Relaxed structures: Fm-3m Co2MnSi(110) on Pnma Sb2S3(100)

2 cells of Co2MnSi(110) on 1 of Sb2S3(100), with [1-10] along [010]; the film is strained by +0.7% and −2.6% in the plane and +1.1% along its normal. The learned potential PET-MAD placed the film on the substrate, for up to three pairs of terminations. DFT then relaxed up to 6 Å on each side of the interface, with the rest of the substrate held and the rest of the film rigid, and the same atoms of each slab alone.

The interface (24 Co, 12 Mn, 24 S, 16 Sb and 12 Si atoms), relaxed in r2SCAN+rVV10:
88
Lattice="3.8389 0 0 0 11.2201 0 0 0 48" pbc="T T F"
S 0.951 2.081 7.025
Sb 2.872 0.428 7.715
S 2.871 4.945 7.766
S 0.956 9.772 8.842
Sb 0.952 3.829 8.953
Sb 2.875 7.598 9.703
S 2.874 1.307 9.986
S 0.954 6.249 10.737
Sb 0.949 10.801 11.078
S 2.873 9.023 11.754
S 0.96 3.47 12.756
Sb 2.879 5.224 13.408
S 2.879 0.681 13.68
S 0.96 6.979 14.529
Sb 0.96 1.948 14.773
Sb 2.879 9.272 15.429
S 2.879 4.241 15.674
S 0.96 10.539 16.523
Sb 0.96 5.997 16.794
S 2.879 7.751 17.447
S 0.96 2.14 18.477
Sb 2.879 0.387 19.13
S 2.879 4.929 19.401
S 0.96 9.851 20.25
Sb 0.96 3.662 20.495
Sb 2.879 7.558 21.151
S 2.879 1.369 21.395
S 0.96 6.291 22.244
Sb 0.96 10.834 22.516
S 2.879 9.08 23.168
S 1.102 3.563 24.265
Sb 3.174 5.461 24.827
S 2.97 0.589 25.211
S 1.089 7.053 25.996
Sb 1.05 1.934 26.145
S 3.035 4.306 27.074
Sb 1.102 5.825 28.131
Sb 3.067 10.602 28.923
S 3.055 2.179 29.482
S 3.044 7.593 29.456
Mn 1.141 2.134 30.932
Mn 1.138 7.712 31.027
Co 3.062 0.642 31.135
Co 3.061 9.19 31.1
Co 3.061 3.57 31.222
Co 3.06 6.255 31.233
Si 1.141 4.902 31.312
Si 1.142 10.531 31.285
Co 1.145 0.746 33.118
Co 1.144 9.085 33.123
Si 3.064 2.113 33.155
Co 1.144 3.471 33.161
Mn 3.063 4.906 33.182
Co 1.144 6.34 33.165
Si 3.063 7.708 33.163
Mn 3.064 10.522 33.158
Co 3.066 0.692 35.12
Mn 1.146 2.098 35.139
Co 3.066 3.514 35.134
Si 1.146 4.907 35.137
Co 3.065 6.302 35.134
Mn 1.146 7.72 35.14
Co 3.065 9.13 35.117
Si 1.146 10.522 35.124
Co 1.148 0.701 37.109
Si 3.067 2.104 37.109
Co 1.148 3.506 37.109
Mn 3.067 4.909 37.109
Co 1.148 6.311 37.109
Si 3.067 7.714 37.109
Co 1.148 9.116 37.109
Mn 3.067 10.519 37.109
Co 3.067 0.701 39.1
Mn 1.148 2.104 39.1
Co 3.067 3.506 39.1
Si 1.148 4.909 39.1
Co 3.067 6.311 39.1
Mn 1.148 7.714 39.1
Co 3.067 9.116 39.1
Si 1.148 10.519 39.1
Co 1.148 0.701 41.091
Si 3.067 2.104 41.091
Co 1.148 3.506 41.091
Mn 3.067 4.909 41.091
Co 1.148 6.311 41.091
Si 3.067 7.714 41.091
Co 1.148 9.116 41.091
Mn 3.067 10.519 41.091

The strained slab of Fm-3m Co2MnSi(110) alone (24 Co, 12 Mn and 12 Si atoms), relaxed in r2SCAN+rVV10:
48
Lattice="3.8389 0 0 0 11.2201 0 0 0 23.04" pbc="T T F"
Mn 1.336 2.074 6.503
Mn 1.336 7.684 6.503
Co 3.256 0.587 6.607
Co 3.256 3.561 6.607
Co 3.256 6.197 6.607
Co 3.256 9.171 6.607
Si 1.336 4.879 6.677
Si 1.336 10.489 6.677
Si 3.256 2.074 8.52
Si 3.256 7.684 8.52
Co 1.336 0.696 8.575
Co 1.336 3.451 8.575
Mn 3.256 4.879 8.584
Co 1.336 6.306 8.575
Co 1.336 9.062 8.575
Mn 3.256 10.489 8.584
Co 3.256 0.666 10.542
Mn 1.336 2.074 10.548
Co 3.256 3.481 10.542
Si 1.336 4.879 10.537
Co 3.256 6.277 10.542
Mn 1.336 7.684 10.548
Co 3.256 9.091 10.542
Si 1.336 10.489 10.537
Co 1.336 0.671 12.516
Si 3.256 2.074 12.516
Co 1.336 3.476 12.516
Mn 3.256 4.879 12.516
Co 1.336 6.281 12.516
Si 3.256 7.684 12.516
Co 1.336 9.086 12.516
Mn 3.256 10.489 12.516
Co 3.256 0.671 14.507
Mn 1.336 2.074 14.507
Co 3.256 3.476 14.507
Si 1.336 4.879 14.507
Co 3.256 6.281 14.507
Mn 1.336 7.684 14.507
Co 3.256 9.086 14.507
Si 1.336 10.489 14.507
Co 1.336 0.671 16.498
Si 3.256 2.074 16.498
Co 1.336 3.476 16.498
Mn 3.256 4.879 16.498
Co 1.336 6.281 16.498
Si 3.256 7.684 16.498
Co 1.336 9.086 16.498
Mn 3.256 10.489 16.498
